Relaxed structures: P63/mmc AuSn(0001) on F-43m SiGe(110)

5 cells of AuSn(0001) on 4 of SiGe(110), with [1-100] along [1-10]; the film is strained by +4.2% and +2.1% in the plane and −1.8% along its normal. The learned potential PET-MAD placed the film on the substrate, for up to three pairs of terminations. DFT then relaxed up to 6 Å on each side of the interface, with the rest of the substrate held and the rest of the film rigid, and the same atoms of each slab alone.

The strained slab of P63/mmc AuSn(0001) alone (25 Au and 25 Sn atoms), relaxed in r2SCAN+rVV10:
50
Lattice="-7.8213 0 0 -3.9106 -11.061 0 0 0 25.6" pbc="T T F"
Sn -9.169 -9.693 7.141
Sn -5.267 -7.436 7.089
Sn -5.264 -3.079 7.103
Sn -1.346 -0.813 7.134
Sn -9.098 -5.25 7.23
Au -3.952 -0.878 7.94
Au -3.951 -9.641 7.951
Au -7.818 -7.526 8.049
Au -3.918 -5.266 7.962
Au -7.818 -2.993 8.058
Au -6.502 -9.785 9.103
Au -10.44 -7.472 9.102
Au -6.5 -5.276 9.102
Au -2.624 -3.063 9.098
Au -6.503 -0.758 9.11
Sn -9.083 -9.701 10.547
Sn -5.189 -7.517 10.532
Sn -5.189 -3.078 10.535
Sn -1.264 -0.89 10.543
Sn -9.095 -5.296 10.563
Au -6.53 -9.732 11.882
Au -10.44 -7.52 11.882
Au -6.53 -5.308 11.882
Au -2.619 -3.096 11.882
Au -6.53 -0.884 11.882
Sn -3.94 -9.733 13.253
Sn -7.85 -7.521 13.253
Sn -3.94 -5.309 13.253
Sn -7.85 -3.096 13.253
Sn -3.94 -0.884 13.253
Au -6.527 -9.732 14.638
Au -10.438 -7.52 14.638
Au -6.527 -5.308 14.638
Au -2.616 -3.095 14.638
Au -6.527 -0.883 14.638
Sn -9.114 -9.728 16.006
Sn -5.204 -7.516 16.006
Sn -9.114 -5.303 16.006
Sn -5.204 -3.091 16.006
Sn -1.293 -0.879 16.006
Au -6.527 -9.722 17.46
Au -10.438 -7.51 17.46
Au -6.527 -5.298 17.46
Au -2.616 -3.086 17.46
Au -6.527 -0.873 17.46
Sn -3.944 -9.723 18.465
Sn -7.855 -7.511 18.465
Sn -3.944 -5.299 18.465
Sn -7.855 -3.087 18.465
Sn -3.944 -0.874 18.465

The interface (25 Au, 48 Ge, 8 H, 48 Si and 25 Sn atoms), relaxed in r2SCAN+rVV10:
154
Lattice="-7.8213 0 0 -3.9106 -11.061 0 0 0 50.4" pbc="T T F"
H -7.808 -10.541 6.706
H -3.897 -10.541 6.706
H -9.77 -7.421 6.676
H -5.859 -7.421 6.676
H -7.808 -5.011 6.706
H -3.897 -5.011 6.706
H -5.859 -1.89 6.676
H -1.949 -1.89 6.676
Si -7.814 -9.662 7.913
Si -3.903 -9.662 7.913
Ge -9.769 -8.313 7.928
Ge -5.858 -8.313 7.928
Si -7.814 -4.132 7.913
Si -3.903 -4.132 7.913
Ge -5.858 -2.783 7.928
Ge -1.948 -2.783 7.928
Ge -11.725 -11.059 9.848
Ge -7.814 -11.059 9.848
Si -9.771 -6.908 9.847
Si -5.86 -6.908 9.847
Ge -7.814 -5.528 9.848
Ge -3.903 -5.528 9.848
Si -5.86 -1.377 9.847
Si -1.95 -1.377 9.847
Si -7.819 -9.677 11.801
Si -3.908 -9.677 11.801
Ge -9.773 -8.294 11.803
Ge -5.862 -8.294 11.803
Si -7.819 -4.147 11.801
Si -3.908 -4.147 11.801
Ge -5.862 -2.764 11.803
Ge -1.952 -2.764 11.803
Si -9.777 -6.913 13.757
Si -5.866 -6.913 13.757
Ge -7.821 -5.53 13.757
Ge -3.911 -5.53 13.757
Si -5.866 -1.383 13.757
Si -1.955 -1.383 13.757
Ge -3.911 0 13.757
Ge 0 0 13.757
Si -7.821 -9.678 15.712
Si -3.911 -9.678 15.712
Ge -9.777 -8.296 15.712
Ge -5.866 -8.296 15.712
Si -7.821 -4.148 15.712
Si -3.911 -4.148 15.712
Ge -5.866 -2.765 15.712
Ge -1.955 -2.765 15.712
Si -9.777 -6.913 17.667
Si -5.866 -6.913 17.667
Ge -7.821 -5.53 17.667
Ge -3.911 -5.53 17.667
Si -5.866 -1.383 17.667
Si -1.955 -1.383 17.667
Ge -3.911 0 17.667
Ge 0 0 17.667
Si -7.821 -9.678 19.623
Si -3.911 -9.678 19.623
Ge -9.777 -8.296 19.623
Ge -5.866 -8.296 19.623
Si -7.821 -4.148 19.623
Si -3.911 -4.148 19.623
Ge -5.866 -2.765 19.623
Ge -1.955 -2.765 19.623
Si -9.777 -6.913 21.578
Si -5.866 -6.913 21.578
Ge -7.821 -5.53 21.578
Ge -3.911 -5.53 21.578
Si -5.866 -1.383 21.578
Si -1.955 -1.383 21.578
Ge -3.911 0 21.578
Ge 0 0 21.578
Si -7.821 -9.678 23.533
Si -3.911 -9.678 23.533
Ge -9.777 -8.296 23.533
Ge -5.866 -8.296 23.533
Si -7.821 -4.148 23.533
Si -3.911 -4.148 23.533
Ge -5.866 -2.765 23.533
Ge -1.955 -2.765 23.533
Ge -7.824 -5.589 25.422
Ge -11.712 -11.032 25.501
Ge -7.81 -11.027 25.512
Si -9.773 -6.95 25.521
Si -5.862 -6.948 25.512
Ge -3.899 -5.558 25.5
Si -5.84 -1.356 25.46
Si -1.95 -1.35 25.5
Si -7.812 -4.138 27.277
Ge -5.845 -2.817 27.325
Ge -1.929 -2.787 27.422
Si -7.838 -9.701 27.528
Si -3.874 -9.63 27.458
Ge -5.873 -8.309 27.51
Si -3.875 -4.174 27.457
Ge -9.726 -8.244 27.567
Ge -7.758 -5.318 29.292
Si -5.962 -1.597 29.345
Ge -7.802 -0.053 29.307
Si -5.853 -6.777 29.356
Si -1.919 -1.448 29.415
Ge -3.973 -0.215 29.363
Ge -3.817 -5.52 29.46
Si -9.627 -6.849 29.576
Sn -7.055 -3.335 31.091
Sn -3.519 -9.821 31.576
Au -9.363 -8.039 31.677
Sn -6.737 -7.417 31.705
Au -1.751 -2.355 31.67
Sn -3.404 -4.594 31.953
Sn -3.683 -0.373 31.997
Au -6.251 -0.923 32.827
Au -5.984 -5.053 32.879
Au -5.804 -9.592 32.953
Sn -8.745 -5.016 34.014
Sn -8.717 -9.309 34.214
Sn -4.72 -7.205 34.303
Sn -4.756 -2.861 34.321
Sn -0.839 -0.78 34.26
Au -9.97 -7.118 35.429
Au -2.193 -2.879 35.436
Au -6.183 -9.425 35.608
Au -6.215 -5.02 35.612
Au -6.109 -0.518 35.565
Sn -3.575 -9.461 36.918
Sn -7.486 -7.249 36.918
Sn -3.575 -5.037 36.918
Sn -7.486 -2.825 36.918
Sn -3.575 -0.612 36.918
Au -6.165 -9.461 38.291
Au -10.076 -7.248 38.291
Au -6.165 -5.036 38.291
Au -2.255 -2.824 38.291
Au -6.165 -0.612 38.291
Sn -8.747 -9.455 39.717
Sn -4.836 -7.243 39.717
Sn -8.747 -5.03 39.717
Sn -4.836 -2.818 39.717
Sn -0.926 -0.606 39.717
Au -6.165 -9.45 41.028
Au -10.076 -7.238 41.028
Au -6.165 -5.026 41.028
Au -2.254 -2.813 41.028
Au -6.165 -0.601 41.028
Sn -3.582 -9.467 42.679
Sn -7.492 -7.255 42.679
Sn -3.582 -5.043 42.679
Sn -7.492 -2.831 42.679
Sn -3.582 -0.619 42.679
Au -6.166 -9.473 43.764
Au -10.077 -7.261 43.764
Au -6.166 -5.049 43.764
Au -2.255 -2.836 43.764
Au -6.166 -0.624 43.764

The strained slab of P63/mmc AuSn(0001) alone (25 Au and 25 Sn atoms), relaxed in r2SCAN+rVV10:
50
Lattice="-7.8213 0 0 -3.9106 -11.061 0 0 0 25.6" pbc="T T F"
Sn -3.376 -9.388 6.727
Sn -7.286 -7.176 6.727
Sn -3.375 -4.965 6.726
Sn -7.286 -2.752 6.727
Sn -3.376 -0.54 6.728
Au -5.976 -9.397 7.817
Au -9.886 -7.184 7.816
Au -5.975 -4.972 7.816
Au -2.066 -2.76 7.816
Au -5.977 -0.548 7.816
Sn -8.577 -9.424 9.23
Sn -4.666 -7.212 9.229
Sn -8.576 -4.999 9.23
Sn -4.666 -2.787 9.23
Sn -0.755 -0.575 9.23
Au -6.027 -9.457 10.623
Au -9.938 -7.245 10.622
Au -6.027 -5.033 10.622
Au -2.115 -2.82 10.622
Au -6.026 -0.608 10.623
Sn -3.443 -9.486 11.985
Sn -7.354 -7.274 11.985
Sn -3.443 -5.061 11.985
Sn -7.354 -2.849 11.985
Sn -3.443 -0.637 11.985
Au -6.033 -9.485 13.358
Au -9.944 -7.273 13.358
Au -6.033 -5.061 13.358
Au -2.122 -2.849 13.358
Au -6.033 -0.636 13.358
Sn -8.615 -9.479 14.784
Sn -4.704 -7.267 14.784
Sn -8.615 -5.055 14.784
Sn -4.704 -2.843 14.784
Sn -0.793 -0.631 14.784
Au -6.033 -9.475 16.095
Au -9.943 -7.262 16.095
Au -6.033 -5.05 16.095
Au -2.122 -2.838 16.095
Au -6.033 -0.626 16.095
Sn -3.449 -9.492 17.746
Sn -7.36 -7.28 17.746
Sn -3.449 -5.067 17.746
Sn -7.36 -2.855 17.746
Sn -3.449 -0.643 17.746
Au -6.034 -9.498 18.831
Au -9.944 -7.285 18.831
Au -6.034 -5.073 18.831
Au -2.123 -2.861 18.831
Au -6.034 -0.649 18.831
